Relaxed structures: P42/nmc HfO2(100) on P4/nmm SnO(001)

3 cells of HfO2(100) on 4 of SnO(001), with [001] along [110]; the film is strained by +4.2% and +0.4% in the plane and −0.9% along its normal. The learned potential PET-MAD placed the film on the substrate, for up to three pairs of terminations. DFT then relaxed up to 6 Å on each side of the interface, with the rest of the substrate held and the rest of the film rigid, and the same atoms of each slab alone.

The interface (33 Hf, 106 O and 40 Sn atoms), relaxed in r2SCAN+rVV10:
179
Lattice="3.7972 3.7972 0 -7.5945 7.5945 0 0 0 56" pbc="T T F"
Sn -0.005 1.901 6.785
Sn -3.802 5.698 6.785
Sn -0.005 5.698 6.785
Sn -3.802 9.496 6.785
O 1.893 1.902 7.947
O -0.006 3.801 7.947
O 3.792 3.801 7.947
O -1.905 5.699 7.947
O 1.892 5.699 7.947
O -3.803 7.598 7.947
O -0.006 7.598 7.947
O -1.905 9.496 7.947
Sn -1.903 3.801 9.099
Sn 1.894 3.801 9.099
Sn -5.7 7.598 9.099
Sn -1.903 7.598 9.099
Sn 0 1.899 11.69
Sn -3.797 5.696 11.69
Sn 0 5.696 11.69
Sn -3.797 9.493 11.69
O 0 0 12.842
O -1.899 1.899 12.842
O 1.899 1.899 12.842
O -3.797 3.797 12.842
O 0 3.797 12.842
O -5.696 5.696 12.842
O -1.899 5.696 12.842
O -3.797 7.594 12.842
Sn -1.899 3.797 13.994
Sn 1.899 3.797 13.994
Sn -5.696 7.594 13.994
Sn -1.899 7.594 13.994
Sn 0 1.899 16.461
Sn -3.797 5.696 16.461
Sn 0 5.696 16.461
Sn -3.797 9.493 16.461
O 0 0 17.613
O -1.899 1.899 17.613
O 1.899 1.899 17.613
O -3.797 3.797 17.613
O 0 3.797 17.613
O -5.696 5.696 17.613
O -1.899 5.696 17.613
O -3.797 7.594 17.613
Sn -1.899 3.797 18.765
Sn 1.899 3.797 18.765
Sn -5.696 7.594 18.765
Sn -1.899 7.594 18.765
Sn 0 1.899 21.232
Sn -3.797 5.696 21.232
Sn 0 5.696 21.232
Sn -3.797 9.493 21.232
O 0 0 22.384
O -1.899 1.899 22.384
O 1.899 1.899 22.384
O -3.797 3.797 22.384
O 0 3.797 22.384
O -5.696 5.696 22.384
O -1.899 5.696 22.384
O -3.797 7.594 22.384
Sn -1.899 3.797 23.535
Sn 1.899 3.797 23.535
Sn -5.696 7.594 23.535
Sn -1.899 7.594 23.535
Sn -0.028 1.865 26.002
Sn -0.075 5.746 26.193
Sn -3.742 9.41 26.194
Sn -3.78 5.707 26.378
O -0.039 3.763 27.165
O 1.878 5.666 27.173
O -5.726 9.447 27.166
O -3.821 11.364 27.172
O -3.756 3.794 27.481
O -5.695 5.727 27.481
O -1.876 5.676 27.548
O -3.811 7.609 27.55
Sn -1.799 3.665 28.431
Sn 1.869 3.76 28.383
Sn -5.822 7.685 28.43
Sn -1.887 7.597 28.726
O 0.806 2.695 31.308
O 2.849 4.738 31.251
O -1.767 5.274 31.311
O 0.29 7.281 31.287
O -4.209 7.717 31.311
O -2.203 9.773 31.288
Hf -1.427 3.003 31.561
Hf -6.481 8.056 31.561
Hf -3.949 5.535 31.662
Hf 1.794 3.683 32.795
Hf -0.741 6.213 32.823
Hf -3.271 8.742 32.823
O 1.338 5.755 33.017
O -3.728 10.821 33.016
O -0.517 3.937 33.105
O -1.176 8.308 33.109
O -5.547 8.966 33.105
O -3.016 6.468 33.171
O 1.451 3.34 34.855
O -1.058 5.862 34.877
O -3.621 8.424 34.877
O -0.431 1.46 35.017
Hf -1.024 3.394 35.032
O -2.956 3.986 35.032
O -5.499 6.529 35.032
Hf -6.091 8.462 35.032
Hf -3.579 5.908 35.057
O -2.151 2.271 36.682
Hf 2.197 4.087 36.682
O -0.251 4.171 36.682
O -4.683 4.803 36.682
Hf -0.334 6.618 36.682
O -2.782 6.703 36.682
O -7.214 7.334 36.682
Hf -2.866 9.15 36.682
O -5.314 9.234 36.682
O -0.426 1.46 38.447
Hf -0.978 3.442 38.449
O 1.474 3.354 38.447
O -2.957 3.991 38.447
O -1.057 5.885 38.447
Hf -3.509 5.973 38.449
O -5.489 6.522 38.447
O -3.589 8.417 38.447
Hf -6.04 8.505 38.449
O -2.151 2.271 40.213
Hf 2.197 4.087 40.213
O -0.251 4.171 40.214
O -4.683 4.803 40.213
Hf -0.334 6.618 40.213
O -2.782 6.703 40.214
O -7.214 7.334 40.213
Hf -2.866 9.15 40.213
O -5.314 9.234 40.214
O -0.426 1.46 41.978
Hf -0.978 3.442 41.98
O 1.474 3.354 41.979
O -2.957 3.991 41.978
O -1.057 5.885 41.979
Hf -3.509 5.973 41.98
O -5.489 6.522 41.978
O -3.589 8.417 41.979
Hf -6.04 8.505 41.98
O -2.151 2.271 43.745
Hf 2.197 4.087 43.745
O -0.251 4.171 43.745
O -4.683 4.803 43.745
Hf -0.334 6.618 43.745
O -2.782 6.703 43.745
O -7.214 7.334 43.745
Hf -2.866 9.15 43.745
O -5.314 9.234 43.745
O -0.427 1.468 45.394
Hf -1.035 3.395 45.382
O -2.958 3.999 45.394
Hf -3.566 5.927 45.382
O -5.49 6.53 45.394
Hf -6.098 8.458 45.382
O 1.465 3.346 45.565
O -1.066 5.878 45.565
O -3.598 8.409 45.565
O -0.509 3.909 47.302
O -3.041 6.44 47.302
O -5.573 8.972 47.302
O 1.33 5.748 47.392
O -1.201 8.28 47.392
O -3.733 10.811 47.392
Hf 1.775 3.66 47.644
Hf -0.757 6.191 47.644
Hf -3.288 8.723 47.644
Hf -1.44 2.98 48.827
Hf -3.971 5.512 48.827
Hf -6.503 8.043 48.827
O 0.772 2.658 49.119
O -1.76 5.19 49.119
O -4.291 7.721 49.119
O 2.822 4.707 49.186
O 0.29 7.239 49.186
O -2.241 9.77 49.186

The strained slab of P42/nmc HfO2(100) alone (33 Hf and 66 O atoms), relaxed in r2SCAN+rVV10:
99
Lattice="3.7972 3.7972 0 -7.5945 7.5945 0 0 0 32" pbc="T T F"
O 2.792 4.682 7.042
O 0.26 7.213 7.042
O -2.271 9.745 7.043
O 0.743 2.633 7.104
O -1.788 5.165 7.104
O -4.32 7.696 7.105
Hf -1.469 2.953 7.4
Hf -4 5.484 7.4
Hf -6.531 8.016 7.4
Hf 1.747 3.637 8.577
Hf -0.784 6.169 8.577
Hf -3.315 8.7 8.577
O 1.309 5.73 8.835
O -1.222 8.262 8.835
O -3.754 10.794 8.835
O -0.528 3.894 8.911
O -3.059 6.425 8.911
O -5.591 8.956 8.911
O 1.436 3.325 10.651
O -1.096 5.856 10.651
O -3.627 8.388 10.651
O -0.448 1.444 10.82
Hf -1.051 3.373 10.833
O -2.979 3.975 10.821
Hf -3.582 5.904 10.833
O -5.511 6.507 10.82
Hf -6.114 8.436 10.833
O -2.169 2.254 12.47
Hf 2.179 4.07 12.47
O -0.269 4.154 12.47
O -4.7 4.786 12.47
Hf -0.352 6.601 12.47
O -2.8 6.686 12.47
O -7.232 7.317 12.47
Hf -2.884 9.133 12.47
O -5.332 9.217 12.47
O -0.444 1.443 14.235
O 1.456 3.337 14.235
Hf -0.995 3.425 14.237
O -2.975 3.974 14.235
O -1.075 5.869 14.235
Hf -3.527 5.956 14.237
O -5.506 6.506 14.235
O -3.607 8.4 14.235
Hf -6.058 8.488 14.237
O -2.169 2.254 16.001
Hf 2.179 4.07 16.001
O -0.269 4.154 16.001
O -4.7 4.786 16.001
Hf -0.352 6.601 16.001
O -2.8 6.686 16.001
O -7.232 7.317 16.001
Hf -2.884 9.133 16.001
O -5.332 9.217 16.001
O -0.444 1.443 17.766
O 1.456 3.337 17.767
Hf -0.995 3.425 17.768
O -2.975 3.974 17.766
O -1.075 5.869 17.767
Hf -3.527 5.956 17.768
O -5.506 6.506 17.766
O -3.607 8.4 17.767
Hf -6.058 8.488 17.768
O -2.169 2.254 19.532
Hf 2.179 4.07 19.533
O -0.269 4.154 19.533
O -4.7 4.786 19.532
Hf -0.352 6.601 19.533
O -2.8 6.686 19.533
O -7.232 7.317 19.532
Hf -2.884 9.133 19.533
O -5.332 9.217 19.533
O -0.445 1.451 21.181
Hf -1.053 3.378 21.17
O -2.976 3.982 21.181
Hf -3.584 5.91 21.17
O -5.508 6.514 21.181
Hf -6.116 8.441 21.17
O 1.447 3.33 21.353
O -1.084 5.861 21.353
O -3.616 8.393 21.353
O -0.527 3.892 23.09
O -3.059 6.424 23.09
O -5.59 8.955 23.09
O 1.312 5.732 23.18
O -1.219 8.263 23.18
O -3.751 10.794 23.18
Hf 1.757 3.643 23.432
Hf -0.775 6.174 23.432
Hf -3.306 8.706 23.432
Hf -1.458 2.963 24.615
Hf -3.989 5.495 24.615
Hf -6.521 8.026 24.615
O 0.754 2.641 24.907
O -1.778 5.173 24.907
O -4.309 7.704 24.907
O 2.804 4.691 24.974
O 0.272 7.222 24.974
O -2.259 9.754 24.974
